Relaxed surfaces of HfCaN4Li2Mg2 (P-3m1)

Miller indices refer to the conventional cell with roughly a = 3.4 Å, c = 11.4 Å. A slab's termination, or an adsorbate's site, needn't be the most stable one. Unless it was free, the lattice is the bulk crystal's, which may come from another functional.

A (0001) slab (1 Ca, 1 Hf, 2 Li, 2 Mg and 4 N atoms), relaxed in r2SCAN+rVV10 with the first 4 atoms held:
10
Lattice="3.3693 0 0 -1.6847 2.9179 0 0 0 25.0269" pbc="T T F"
N 0 1.945 10.69
Li 1.685 0.973 11.541
Mg 0 1.945 13.054
N 1.685 0.973 13.654
Li 0 1.945 7.484
N 1.685 0.973 8.367
Hf 0 0 9.522
Ca 0 0 15.288
N 0 1.945 16.895
Mg 1.685 0.973 17.542

A (01-12) slab (4 Ca, 4 Hf, 8 Li, 8 Mg and 16 N atoms), relaxed in r2SCAN+rVV10:
40
Lattice="3.3693 0 0 0 12.9137 0 0 0 24.4777" pbc="T T F"
Li 1.685 8.873 7.354
Mg 0 2.184 7.66
N 1.685 3.15 8.033
Ca 0 5.316 8.022
N 0 10.199 8.224
N 1.685 7.031 8.377
Hf 1.685 11.489 8.619
N 0 0.202 8.805
Mg 0 8.09 9.018
Li 1.685 1.311 9.19
Mg 1.685 3.671 10.016
Li 0 10.199 10.302
N 0 4.583 10.674
N 1.685 11.391 10.688
Ca 1.685 6.496 10.829
Hf 0 0.058 10.973
N 0 8.329 11.104
N 1.685 1.468 11.268
Li 0 2.733 11.685
Mg 1.685 9.251 11.785
Mg 0 4.982 12.693
Li 1.685 11.5 12.792
N 0 12.764 13.21
N 1.685 5.903 13.374
Hf 1.685 1.261 13.504
Ca 0 7.736 13.648
N 0 2.841 13.79
N 1.685 9.649 13.803
Li 1.685 4.033 14.175
Mg 0 10.562 14.462
Li 0 0.008 15.288
Mg 1.685 6.143 15.459
N 1.685 1.117 15.672
Hf 0 2.743 15.859
N 0 7.201 16.1
N 1.685 4.034 16.254
N 0 11.083 16.444
Ca 1.685 8.916 16.456
Mg 1.685 12.049 16.818
Li 0 5.36 17.124

A (01-13) slab (5 Ca, 5 Hf, 10 Li, 10 Mg and 20 N atoms), relaxed in r2SCAN+rVV10 with the first 20 atoms held:
50
Lattice="3.3693 0 0 -1.6847 14.4684 0 0 0 26.0165" pbc="T T F"
Mg 1.685 3.398 11.125
N 0 8.239 11.112
Ca 1.685 6.352 11.324
N 0 4.464 11.537
Mg 1.685 9.305 11.523
Li 1.685 11.687 12.157
N 0 12.953 12.416
Hf 0 0 12.486
N 1.685 1.515 12.556
Li 0 2.782 12.815
Mg 0 5.163 13.449
N 1.685 10.004 13.435
Ca 0 8.117 13.647
Mg 0 11.07 13.846
N 1.685 6.23 13.86
Li 0 13.452 14.48
N 0 0.25 14.739
Hf 1.685 1.765 14.809
N 0 3.281 14.879
Li 1.685 4.547 15.138
Li 1.685 7.996 7.389
Li 1.685 13.487 7.81
N 0 9.465 7.98
N 0 12.397 8.039
Hf 1.685 10.806 8.118
Ca 0 4.712 8.798
N 1.685 6.417 8.767
Mg 0 1.682 8.931
N 1.685 2.638 9.183
Mg 0 7.577 9.17
Li 0 9.925 9.984
Hf 0 12.777 10.106
N 1.685 11.166 10.167
N 1.685 14.272 10.196
Li 1.685 1.006 10.535
N 0 11.821 15.774
Mg 1.685 6.911 15.885
Ca 1.685 9.941 16.074
Mg 1.685 12.817 16.287
N 0 7.933 16.437
Li 0 0.746 16.724
Hf 0 3.503 16.942
N 1.685 1.937 16.963
N 1.685 4.857 17.101
Li 0 6.151 17.6
N 1.685 13.754 18.165
Mg 0 8.978 18.271
Mg 1.685 0.302 18.402
N 1.685 10.134 18.449
Ca 0 11.783 18.61

A (01-14) slab (5 Ca, 5 Hf, 10 Li, 10 Mg and 20 N atoms), relaxed in r2SCAN+rVV10:
50
Lattice="3.3693 0 0 0 16.3993 0 0 0 24.1744" pbc="T T F"
N 1.685 5.611 7.529
Ca 0 3.972 7.624
Mg 0 6.781 7.565
Li 0 14.823 7.685
Li 0 9.6 7.967
N 1.685 13.778 8.047
Mg 0 1.082 8.341
N 1.685 2.062 8.37
N 1.685 10.894 8.383
Hf 0 12.258 8.359
N 0 7.997 9.308
Mg 1.685 9.131 9.733
Ca 1.685 6.148 9.849
N 0 15.887 9.888
Li 1.685 0.744 10.034
Mg 1.685 3.238 10.069
Hf 1.685 14.407 10.061
Li 1.685 11.555 10.344
N 0 12.831 10.344
N 0 4.272 10.393
N 1.685 9.99 11.675
N 1.685 1.482 11.91
Li 0 2.799 11.918
Mg 0 11.11 12.026
Hf 0 0 12.087
Mg 0 5.29 12.148
Ca 0 8.2 12.087
Li 0 13.601 12.256
N 1.685 14.917 12.265
N 1.685 6.409 12.499
N 0 3.568 13.831
Li 1.685 4.844 13.831
N 0 12.127 13.782
Hf 1.685 1.992 14.113
Mg 1.685 13.161 14.105
Li 1.685 15.656 14.14
N 0 0.512 14.287
Ca 1.685 10.251 14.325
Mg 1.685 7.268 14.441
N 0 8.402 14.867
Hf 0 4.141 15.816
N 1.685 5.505 15.791
N 1.685 14.337 15.804
Mg 0 15.317 15.833
N 1.685 2.621 16.127
Li 0 6.799 16.207
Li 0 1.576 16.489
Mg 0 9.618 16.61
N 1.685 10.789 16.645
Ca 0 12.427 16.55
